Relaxed surfaces of Ca7Sr2O18H16 (C2/m)

Miller indices refer to the conventional cell with roughly a = 18.4 Å, b = 11.3 Å, c = 7.7 Å, beta = 141.8°. A slab's termination, or an adsorbate's site, needn't be the most stable one. Unless it was free, the lattice is the bulk crystal's, which may come from another functional.

A (001) slab (21 Ca, 48 H, 54 O and 6 Sr atoms), relaxed in r2SCAN:
129
Lattice="10.8115 0 0 -4.9264 9.6239 0 0 0 29.365" pbc="T T F"
H 10.18 0.386 7.694
H 6.109 0.138 7.777
H 2.711 0.316 7.763
H 8.546 4.123 7.777
H 6.839 7.067 7.763
H 1.178 3.749 7.896
H -0.395 6.853 7.899
H 3.085 6.867 7.896
O 10.038 0.473 8.638
O 6.262 0.225 8.72
O 2.735 0.384 8.719
O 8.538 3.947 8.72
O 6.79 7.014 8.719
O 1.251 3.656 8.847
O 3.201 6.844 8.847
O -0.411 6.863 8.858
O 5.296 3.373 9.325
Sr 8.094 1.662 9.653
Ca 0.984 1.517 9.846
Ca 4.984 8.057 9.846
Ca 4.519 1.303 9.876
Ca 6.785 5.007 9.876
Ca -2.203 7.958 9.935
Ca -0.481 4.788 10.007
Ca 1.404 7.87 10.007
Sr 3.202 4.653 10.131
O 6.017 2.932 10.586
O -0.775 2.637 10.988
O -4.005 9.061 11.009
O 3.185 9.113 10.988
O 2.781 2.344 11.061
O -2.259 5.888 11.087
O 5.066 6.08 11.061
O -0.386 8.952 11.087
O 1.304 5.814 11.23
H -0.696 2.516 11.941
H 3.328 9.097 11.941
H 2.889 2.367 12.016
H -2.376 5.914 12.042
H 5.094 5.974 12.016
H -0.462 9.044 12.042
H -3.993 9.053 11.971
H 1.001 5.999 12.132
H 6.575 0.495 12.54
H 5.148 3.463 12.468
H 8.44 3.546 12.54
H 2.764 0.433 12.643
H 10.142 0.409 12.641
H 1.079 3.426 12.584
H 6.759 6.966 12.643
H 3.328 7.102 12.584
O 4.824 3.661 13.362
O 6.532 0.538 13.5
O 1.088 3.383 13.545
O 8.383 3.565 13.5
O 3.37 7.114 13.545
O 2.948 0.377 13.587
O 10.151 0.404 13.603
O 6.893 6.827 13.587
O 0.141 6.525 14.037
Sr 2.932 4.818 14.477
Ca 4.738 1.605 14.588
Ca 6.615 4.675 14.588
Ca 8.351 1.504 14.682
Ca -0.654 4.458 14.682
Ca 1.619 8.175 14.682
Ca 1.153 1.404 14.777
Ca 5.161 7.958 14.777
Sr -1.967 7.814 14.888
O 0.824 6.108 15.327
O 2.943 2.631 15.778
O 6.552 2.605 15.762
O -2.405 5.519 15.82
O 4.884 5.805 15.778
O -0.123 9.25 15.82
O -0.64 2.471 15.865
O 3.394 9.068 15.865
O -3.859 8.971 16.003
H 3.127 2.576 16.722
H 6.561 2.599 16.724
H 5.017 5.667 16.722
H -0.684 2.514 16.825
H -2.363 5.531 16.781
H 3.336 9.087 16.825
H -0.115 9.207 16.781
H -4.183 9.169 16.897
H -0.036 6.633 17.233
H 3.003 0.641 17.349
H 1.427 3.589 17.323
H 3.341 6.718 17.323
H 6.682 6.659 17.349
H 6.588 0.493 17.424
H 8.448 3.535 17.424
H 4.958 3.579 17.394
O -0.339 6.819 18.135
O 3.11 0.665 18.304
O 1.35 3.681 18.278
O 6.71 6.553 18.304
O 3.224 6.745 18.278
O 6.667 0.372 18.377
O 8.592 3.52 18.377
O 4.97 3.572 18.356
O 10.686 0.077 18.779
Sr -2.237 7.98 19.234
Ca 3.168 4.674 19.43
Ca -0.439 4.762 19.358
Ca 1.446 7.844 19.358
Ca 4.907 1.492 19.519
Ca 1.372 1.706 19.489
Ca 6.793 4.576 19.519
Ca 4.992 7.625 19.489
Sr 8.609 1.347 19.712
O -4.331 9.26 20.04
O -2.236 5.788 20.517
O 1.376 5.77 20.507
O -0.287 8.977 20.517
O 3.156 2.625 20.646
O -0.371 2.783 20.645
O 4.986 5.618 20.646
O 3.238 8.686 20.645
O 6.665 2.535 20.727
H -2.12 5.766 21.469
H 1.36 5.78 21.466
H -0.213 8.884 21.469
H 3.181 2.693 21.602
H -0.218 2.871 21.588
H 4.938 5.566 21.602
H 3.23 8.509 21.588
H 6.523 2.623 21.671
